Relaxed structures: Au3In2 with Pd on 6 of 12 Au sites and Sb on 4 of 8 In sites

The cell and atoms relaxed within their starting symmetry. The learned potential PET-MAD chose the sites of any additives.

The crystal (Au6In4Pd6Sb4), relaxed in r2SCAN:
{"group": "P-1", "cell": {"a": 7.157, "b": 7.403, "c": 8.921, "alpha": 107.56, "beta": 108.21, "gamma": 100.77}, "sites": [["Au", "2i", 0.1802, 0.9998, 0.1703], ["Au", "2i", 0.2187, 0.2707, 0.9983], ["Au", "2i", 0.2193, 0.2631, 0.4972], ["In", "2i", 0.0606, 0.7316, 0.8183], ["In", "2i", 0.0647, 0.7453, 0.3343], ["Pd", "2i", 0.1831, 0.003, 0.6756], ["Pd", "2i", 0.3434, 0.5255, 0.8425], ["Pd", "2i", 0.3454, 0.5305, 0.3462], ["Sb", "2i", 0.4153, 0.7465, 0.6676], ["Sb", "2i", 0.431, 0.7439, 0.1691]]}
